Relaxed structures from a DFT study of the ligand transfer F* + SiCl2(CH3)2 → Cl* + SiFCl(CH3)2, which hands Cl to a top Si atom (originally bonded to 3 O and 1 F) on α-cristobalite SiO2(101) with 4.9 F per nm²

They can include metastable forms and reference structures, such as a clean host or a free molecule. Learned potentials proposed many of the starting structures, and made any amorphous part.

A slab (F8H8O56Si32), relaxed in r2SCAN+rVV10 with the first 40 atoms held:
104
Lattice="12.8567 0 0 -2.0524 12.6918 0 0 0 25" pbc="T T F"
H 7.08 2.814 6
H 3.353 5.987 6
H -0.375 9.16 6
H 8.755 12.333 6
H 1.73 0.184 6.474
H 10.859 3.357 6.474
H 7.132 6.53 6.474
H 3.405 9.703 6.474
O 5.86 1.102 7.332
O 2.133 4.275 7.332
O 11.262 7.448 7.332
O 7.535 10.621 7.332
Si 6.589 2.542 7.355
Si 2.862 5.715 7.355
Si -0.866 8.888 7.355
Si 8.264 12.061 7.355
Si 2.254 0.295 7.843
O 9.267 0.518 7.774
Si 11.383 3.467 7.843
O 5.539 3.691 7.774
Si 7.656 6.64 7.843
O 1.812 6.864 7.774
Si 3.929 9.813 7.843
O 10.941 10.037 7.774
O 0 2.816 7.898
O 9.129 5.989 7.898
O 5.402 9.162 7.898
O 1.675 12.335 7.898
Si 5.232 0.017 8.345
O 2.383 1.84 8.29
Si 1.505 3.19 8.345
O 11.512 5.013 8.29
Si 10.634 6.363 8.345
O 7.785 8.186 8.29
Si 6.907 9.536 8.345
O 4.058 11.358 8.29
O 7.806 2.577 8.414
O 4.078 5.75 8.414
O 0.351 8.923 8.414
O 9.481 12.096 8.414
Si 9.104 1.719 8.845
Si 5.376 4.892 8.845
Si 1.649 8.064 8.845
Si 10.779 11.237 8.845
O 10.408 2.674 8.866
O 6.68 5.846 8.865
O 2.952 9.02 8.865
O -0.775 12.193 8.865
O 5.263 0.646 9.833
O 1.536 3.819 9.833
O 10.664 6.992 9.833
O 6.938 10.166 9.833
O 8.903 1.125 10.33
O 5.175 4.298 10.331
O 1.447 7.471 10.331
O 10.577 10.644 10.331
Si 4.706 0.375 11.322
O 0.234 2.114 11.318
Si 0.979 3.548 11.322
O 9.364 5.287 11.318
Si 10.109 6.721 11.323
O 5.635 8.46 11.317
Si 6.381 9.893 11.322
O 1.908 11.633 11.318
O 3.664 1.536 11.729
O -0.063 4.709 11.729
O 9.066 7.882 11.73
O 5.338 11.054 11.729
Si 9.511 1.281 11.821
Si 5.783 4.454 11.821
Si 2.056 7.627 11.821
Si -1.671 10.8 11.821
O 10.981 0.62 11.892
O 7.253 3.793 11.891
O 3.526 6.965 11.892
O -0.202 10.138 11.893
O 9.656 2.836 12.233
O 5.929 6.009 12.233
O 2.202 9.182 12.234
O -1.525 12.355 12.233
Si 12.489 0.996 12.308
Si 8.761 4.169 12.308
Si 5.034 7.342 12.308
Si 1.307 10.515 12.308
O 5.919 0.412 12.385
O 2.192 3.585 12.386
O 11.321 6.758 12.386
O 7.593 9.93 12.385
O 8.526 0.51 12.833
Si 3.499 2.738 12.795
O 4.798 3.685 12.834
Si -0.229 5.911 12.795
O 1.07 6.857 12.834
Si 8.9 9.084 12.795
O 10.199 10.031 12.834
Si 5.173 12.256 12.795
F 12.529 1.56 13.775
F 8.801 4.734 13.774
F 5.074 7.907 13.774
F 1.346 11.08 13.775
F 3.293 2.147 14.23
F -0.434 5.319 14.23
F 8.695 8.492 14.23
F 4.968 11.665 14.23

A slab (C2Cl2F8H14O56Si33), relaxed in r2SCAN+rVV10 with the first 40 atoms held:
115
Lattice="12.8567 0 0 -2.0524 12.6918 0 0 0 25" pbc="T T F"
H 7.08 2.814 6
H 3.353 5.987 6
H -0.375 9.16 6
H 8.755 12.333 6
H 1.73 0.184 6.474
H 10.859 3.357 6.474
H 7.132 6.53 6.474
H 3.405 9.703 6.474
O 5.86 1.102 7.332
O 2.133 4.275 7.332
O 11.262 7.448 7.332
O 7.535 10.621 7.332
Si 6.589 2.542 7.355
Si 2.862 5.715 7.355
Si -0.866 8.888 7.355
Si 8.264 12.061 7.355
Si 2.254 0.295 7.843
O 9.267 0.518 7.774
Si 11.383 3.467 7.843
O 5.539 3.691 7.774
Si 7.656 6.64 7.843
O 1.812 6.864 7.774
Si 3.929 9.813 7.843
O 10.941 10.037 7.774
O 0 2.816 7.898
O 9.129 5.989 7.898
O 5.402 9.162 7.898
O 1.675 12.335 7.898
Si 5.232 0.017 8.345
O 2.383 1.84 8.29
Si 1.505 3.19 8.345
O 11.512 5.013 8.29
Si 10.634 6.363 8.345
O 7.785 8.186 8.29
Si 6.907 9.536 8.345
O 4.058 11.358 8.29
O 7.806 2.577 8.414
O 4.078 5.75 8.414
O 0.351 8.923 8.414
O 9.481 12.096 8.414
Si 9.104 1.719 8.846
Si 5.376 4.892 8.844
Si 1.649 8.065 8.846
Si 10.778 11.237 8.846
O 10.408 2.674 8.865
O 6.681 5.846 8.865
O 2.953 9.019 8.865
O -0.774 12.192 8.865
O 5.257 0.647 9.834
O 1.544 3.816 9.834
O 10.663 6.99 9.835
O 6.937 10.166 9.833
O 8.905 1.125 10.331
O 5.17 4.301 10.329
O 1.449 7.473 10.333
O 10.575 10.644 10.33
Si 4.7 0.361 11.321
O 0.231 2.107 11.308
Si 0.977 3.54 11.317
O 9.365 5.279 11.319
Si 10.106 6.715 11.323
O 5.641 8.444 11.301
Si 6.378 9.883 11.319
O 1.908 11.617 11.304
O 3.648 1.512 11.739
O -0.065 4.703 11.712
O 9.063 7.873 11.734
O 5.33 11.038 11.731
Si 9.506 1.276 11.826
Si 5.78 4.447 11.819
Si 2.053 7.624 11.826
Si -1.676 10.796 11.823
O 10.978 0.619 11.903
O 7.251 3.789 11.882
O 3.524 6.966 11.899
O -0.207 10.133 11.893
O 9.649 2.83 12.244
O 5.919 5.998 12.248
O 2.192 9.176 12.248
O -1.529 12.35 12.236
Si 12.489 0.994 12.308
Si 8.756 4.165 12.309
Si 5.036 7.34 12.307
Si 1.301 10.512 12.308
O 5.911 0.398 12.384
O 2.184 3.573 12.39
O 11.32 6.75 12.386
O 7.587 9.921 12.385
O 8.517 0.499 12.829
Si 3.493 2.724 12.794
O 4.8 3.657 12.821
Si -0.232 5.899 12.786
O 1.07 6.841 12.832
Si 8.895 9.077 12.798
O 10.193 10.026 12.832
Si 5.167 12.243 12.795
F 12.543 1.571 13.77
F 8.782 4.734 13.774
F 5.09 7.935 13.761
F 1.342 11.098 13.765
F 3.29 2.149 14.239
F -0.432 5.276 14.21
F 8.688 8.487 14.233
F 4.962 11.654 14.23
H 2.822 5.463 14.445
H 4.143 4.687 15.352
C 3.373 5.46 15.389
H 3.862 6.428 15.506
H 0.649 3.57 15.777
H 1.949 2.73 16.642
C 1.263 3.578 16.679
Si 2.218 5.152 16.803
Cl 0.916 6.743 16.921
H 0.609 3.458 17.543
Cl 3.326 5.127 18.537

A slab (C2Cl2F8H14O56Si33), relaxed in r2SCAN+rVV10 with the first 40 atoms held:
115
Lattice="12.8567 0 0 -2.0524 12.6918 0 0 0 25" pbc="T T F"
H 7.08 2.814 6
H 3.353 5.987 6
H -0.375 9.16 6
H 8.755 12.333 6
H 1.73 0.184 6.474
H 10.859 3.357 6.474
H 7.132 6.53 6.474
H 3.405 9.703 6.474
O 5.86 1.102 7.332
O 2.133 4.275 7.332
O 11.262 7.448 7.332
O 7.535 10.621 7.332
Si 6.589 2.542 7.355
Si 2.862 5.715 7.355
Si -0.866 8.888 7.355
Si 8.264 12.061 7.355
Si 2.254 0.295 7.843
O 9.267 0.518 7.774
Si 11.383 3.467 7.843
O 5.539 3.691 7.774
Si 7.656 6.64 7.843
O 1.812 6.864 7.774
Si 3.929 9.813 7.843
O 10.941 10.037 7.774
O 0 2.816 7.898
O 9.129 5.989 7.898
O 5.402 9.162 7.898
O 1.675 12.335 7.898
Si 5.232 0.017 8.345
O 2.383 1.84 8.29
Si 1.505 3.19 8.345
O 11.512 5.013 8.29
Si 10.634 6.363 8.345
O 7.785 8.186 8.29
Si 6.907 9.536 8.345
O 4.058 11.358 8.29
O 7.806 2.577 8.414
O 4.078 5.75 8.414
O 0.351 8.923 8.414
O 9.481 12.096 8.414
Si 9.104 1.719 8.844
Si 5.377 4.892 8.845
Si 1.649 8.065 8.845
Si 10.779 11.237 8.846
O 10.407 2.674 8.866
O 6.681 5.847 8.865
O 2.953 9.02 8.865
O -0.774 12.192 8.866
O 5.259 0.644 9.835
O 1.533 3.816 9.834
O 10.668 6.996 9.832
O 6.943 10.171 9.83
O 8.9 1.122 10.328
O 5.177 4.3 10.332
O 1.445 7.471 10.329
O 10.578 10.642 10.332
Si 4.704 0.364 11.325
O 0.252 2.1 11.329
Si 0.992 3.538 11.329
O 9.391 5.264 11.302
Si 10.119 6.706 11.32
O 5.653 8.432 11.278
Si 6.383 9.874 11.313
O 1.908 11.621 11.315
O 3.659 1.516 11.745
O -0.057 4.691 11.745
O 9.062 7.85 11.739
O 5.331 11.021 11.735
Si 9.514 1.264 11.818
Si 5.792 4.441 11.821
Si 2.057 7.623 11.819
Si -1.673 10.788 11.824
O 10.987 0.609 11.878
O 7.269 3.796 11.882
O 3.531 6.97 11.874
O -0.202 10.128 11.897
O 9.658 2.815 12.244
O 5.924 5.995 12.249
O 2.204 9.176 12.236
O -1.529 12.339 12.249
Si 12.491 0.985 12.312
Si 8.779 4.158 12.299
Si 5.039 7.335 12.287
Si 1.307 10.506 12.309
O 5.923 0.392 12.383
O 2.212 3.582 12.381
O 11.328 6.747 12.385
O 7.59 9.907 12.382
O 8.532 0.481 12.824
Si 3.508 2.727 12.807
O 4.833 3.638 12.828
Si -0.222 5.901 12.802
O 1.071 6.853 12.827
Si 8.898 9.062 12.794
O 10.197 10.007 12.83
Si 5.175 12.233 12.791
F 5.115 7.952 13.736
F 12.512 1.55 13.778
F 8.824 4.739 13.76
F 1.35 11.071 13.776
F 3.302 2.137 14.242
F -0.434 5.322 14.24
F 8.683 8.478 14.233
F 4.973 11.649 14.232
H 6.574 6.008 14.973
Cl 3.171 5.614 15.065
H 6.201 4.311 15.329
C 6.27 5.313 15.756
H 4.868 8.26 16.33
H 7.05 5.303 16.52
Si 4.658 5.825 16.497
C 4.608 7.559 17.125
H 3.612 7.807 17.492
H 5.318 7.682 17.944
Cl 4.192 4.533 18.026

A slab (C2Cl2F8H14O56Si33), relaxed in r2SCAN+rVV10 with the first 40 atoms held:
115
Lattice="12.8567 0 0 -2.0524 12.6918 0 0 0 25" pbc="T T F"
H 7.08 2.814 6
H 3.353 5.987 6
H -0.375 9.16 6
H 8.755 12.333 6
H 1.73 0.184 6.474
H 10.859 3.357 6.474
H 7.132 6.53 6.474
H 3.405 9.703 6.474
O 5.86 1.102 7.332
O 2.133 4.275 7.332
O 11.262 7.448 7.332
O 7.535 10.621 7.332
Si 6.589 2.542 7.355
Si 2.862 5.715 7.355
Si -0.866 8.888 7.355
Si 8.264 12.061 7.355
Si 2.254 0.295 7.843
O 9.267 0.518 7.774
Si 11.383 3.467 7.843
O 5.539 3.691 7.774
Si 7.656 6.64 7.843
O 1.812 6.864 7.774
Si 3.929 9.813 7.843
O 10.941 10.037 7.774
O 0 2.816 7.898
O 9.129 5.989 7.898
O 5.402 9.162 7.898
O 1.675 12.335 7.898
Si 5.232 0.017 8.345
O 2.383 1.84 8.29
Si 1.505 3.19 8.345
O 11.512 5.013 8.29
Si 10.634 6.363 8.345
O 7.785 8.186 8.29
Si 6.907 9.536 8.345
O 4.058 11.358 8.29
O 7.806 2.577 8.414
O 4.078 5.75 8.414
O 0.351 8.923 8.414
O 9.481 12.096 8.414
Si 9.104 1.719 8.845
Si 5.376 4.892 8.845
Si 1.649 8.065 8.846
Si 10.779 11.238 8.846
O 10.408 2.674 8.865
O 6.681 5.846 8.865
O 2.953 9.02 8.865
O -0.774 12.193 8.865
O 5.256 0.647 9.834
O 1.543 3.817 9.832
O 10.664 6.991 9.834
O 6.936 10.165 9.833
O 8.903 1.125 10.331
O 5.172 4.302 10.33
O 1.449 7.474 10.334
O 10.576 10.646 10.331
Si 4.697 0.367 11.321
O 0.226 2.112 11.31
Si 0.973 3.544 11.315
O 9.357 5.286 11.314
Si 10.102 6.72 11.321
O 5.631 8.452 11.307
Si 6.374 9.888 11.32
O 1.903 11.623 11.309
O 3.647 1.52 11.736
O -0.069 4.71 11.706
O 9.062 7.882 11.728
O 5.33 11.049 11.726
Si 9.504 1.281 11.824
Si 5.778 4.452 11.822
Si 2.049 7.628 11.828
Si -1.679 10.8 11.825
O 10.974 0.621 11.904
O 7.249 3.794 11.893
O 3.52 6.969 11.907
O -0.21 10.138 11.9
O 9.65 2.836 12.236
O 5.917 6.004 12.246
O 2.189 9.18 12.249
O -1.532 12.356 12.237
Si 12.485 0.998 12.309
Si 8.757 4.17 12.309
Si 5.031 7.344 12.311
Si 1.299 10.516 12.312
O 5.908 0.405 12.385
O 2.18 3.579 12.388
O 11.312 6.751 12.389
O 7.583 9.925 12.386
O 8.514 0.509 12.831
Si 3.489 2.731 12.793
O 4.795 3.665 12.824
Si -0.237 5.902 12.784
O 1.062 6.846 12.832
Si 8.892 9.082 12.797
O 10.188 10.033 12.834
Si 5.165 12.251 12.793
F 12.538 1.576 13.771
F 8.799 4.739 13.773
F 5.088 7.934 13.768
F 1.342 11.102 13.769
F 3.282 2.154 14.236
F -0.436 5.271 14.204
F 8.685 8.487 14.229
F 4.961 11.658 14.228
H 2.774 5.443 14.431
H 4.069 4.636 15.348
C 3.334 5.443 15.369
H 3.866 6.392 15.455
H 0.578 3.617 15.862
H 1.882 2.794 16.737
C 1.207 3.652 16.752
Si 2.183 5.217 16.801
Cl 0.904 6.833 16.85
H 0.566 3.572 17.63
Cl 3.299 5.254 18.527

A slab (ClF7H8O56Si32), relaxed in r2SCAN+rVV10 with the first 40 atoms held:
104
Lattice="12.8567 0 0 -2.0524 12.6918 0 0 0 25" pbc="T T F"
H 7.08 2.814 6
H 3.353 5.987 6
H -0.375 9.16 6
H 8.755 12.333 6
H 1.73 0.184 6.474
H 10.859 3.357 6.474
H 7.132 6.53 6.474
H 3.405 9.703 6.474
O 5.86 1.102 7.332
O 2.133 4.275 7.332
O 11.262 7.448 7.332
O 7.535 10.621 7.332
Si 6.589 2.542 7.355
Si 2.862 5.715 7.355
Si -0.866 8.888 7.355
Si 8.264 12.061 7.355
Si 2.254 0.295 7.843
O 9.267 0.518 7.774
Si 11.383 3.467 7.843
O 5.539 3.691 7.774
Si 7.656 6.64 7.843
O 1.812 6.864 7.774
Si 3.929 9.813 7.843
O 10.941 10.037 7.774
O 0 2.816 7.898
O 9.129 5.989 7.898
O 5.402 9.162 7.898
O 1.675 12.335 7.898
Si 5.232 0.017 8.345
O 2.383 1.84 8.29
Si 1.505 3.19 8.345
O 11.512 5.013 8.29
Si 10.634 6.363 8.345
O 7.785 8.186 8.29
Si 6.907 9.536 8.345
O 4.058 11.358 8.29
O 7.806 2.577 8.414
O 4.078 5.75 8.414
O 0.351 8.923 8.414
O 9.481 12.096 8.414
Si 9.104 1.719 8.845
Si 5.376 4.892 8.846
Si 1.65 8.065 8.845
Si 10.779 11.238 8.845
O 10.408 2.673 8.865
O 6.68 5.847 8.865
O 2.953 9.02 8.866
O -0.774 12.193 8.866
O 5.266 0.643 9.833
O 1.533 3.819 9.833
O 10.665 6.992 9.833
O 6.936 10.167 9.833
O 8.902 1.125 10.33
O 5.175 4.299 10.332
O 1.449 7.472 10.33
O 10.577 10.648 10.332
Si 4.7 0.395 11.322
O 0.227 2.131 11.336
Si 0.978 3.561 11.325
O 9.346 5.302 11.322
Si 10.1 6.731 11.321
O 5.617 8.476 11.318
Si 6.371 9.905 11.32
O 1.883 11.663 11.335
O 3.673 1.58 11.7
O -0.06 4.73 11.722
O 9.064 7.9 11.72
O 5.335 11.074 11.72
Si 9.507 1.29 11.821
Si 5.776 4.464 11.824
Si 2.051 7.642 11.822
Si -1.678 10.81 11.825
O 10.976 0.628 11.898
O 7.244 3.799 11.906
O 3.517 6.975 11.906
O -0.21 10.146 11.906
O 9.653 2.847 12.225
O 5.926 6.023 12.223
O 2.201 9.201 12.217
O -1.529 12.366 12.233
Si 12.483 1.006 12.318
Si 8.755 4.178 12.312
Si 5.028 7.353 12.311
Si 1.299 10.528 12.316
O 5.909 0.426 12.39
O 2.194 3.607 12.385
O 11.309 6.765 12.389
O 7.58 9.938 12.388
O 8.517 0.527 12.835
Si 3.492 2.747 12.809
O 4.785 3.709 12.843
Si -0.234 5.927 12.793
O 1.057 6.885 12.836
Si 8.891 9.095 12.792
O 10.184 10.05 12.837
Si 5.166 12.271 12.792
F 12.517 1.558 13.789
F 8.804 4.737 13.78
F 5.08 7.914 13.778
F 1.346 11.072 13.79
F -0.434 5.327 14.227
F 8.689 8.494 14.225
F 4.963 11.67 14.224
Cl 3.221 1.944 14.633
